Relaxed point defects in LaSc2O4 (R-3m)

Each is one defect in a periodic cell, named by the atoms that it adds and removes. Nearby atoms may have rearranged, and its site needn't be the most stable one. Unless it was free, the lattice is the bulk crystal's, which may come from another functional.

One O vacancy (La7O27Sc14, net moment 1.2 μB), relaxed in r2SCAN:
48
Lattice="7.4842 6.4815 0 -9.3552 3.2407 0 5.6131 1.0802 8.4612" pbc="T T T"
La -1.877 3.229 0.05
La -5.62 3.252 0.05
La -3.729 6.482 0.05
La 7.484 6.481 0.21
O 0.03 4.328 1.034
O 3.722 4.343 1.034
O 1.862 7.533 1.034
O 1.903 1.176 1.103
O -3.742 4.321 1.08
O -1.804 7.486 1.103
O 5.514 7.542 1.103
Sc 2.019 1.212 3.105
Sc -3.742 4.321 3.087
Sc -0.034 4.263 3.053
Sc 3.809 4.321 3.053
Sc -1.831 7.368 3.105
Sc 1.838 7.62 3.053
Sc 5.425 7.624 3.105
O -5.598 3.226 3.187
O -1.866 3.261 3.187
O -3.762 6.475 3.187
O 1.89 3.4 3.261
O 0.128 6.385 3.261
O 3.594 6.419 3.261
O -3.742 4.321 5.234
Sc 7.484 6.481 5.197
O 7.48 4.175 5.334
O 3.703 4.326 5.27
O 0.023 4.352 5.27
O 1.886 7.526 5.27
O 5.489 7.639 5.334
O 9.484 7.631 5.334
Sc 1.847 3.23 5.383
Sc 5.578 3.235 5.384
Sc -1.859 3.274 5.384
Sc 0.003 6.508 5.383
Sc 3.763 6.466 5.383
Sc 1.894 9.695 5.384
O 7.484 6.481 7.242
O 5.561 3.187 7.397
O -1.891 3.313 7.397
O 1.85 3.282 7.395
O 3.717 6.442 7.395
O 0.046 6.48 7.395
O 1.944 9.704 7.397
La 7.48 4.33 8.325
La 5.623 7.561 8.325
La 9.35 7.554 8.325
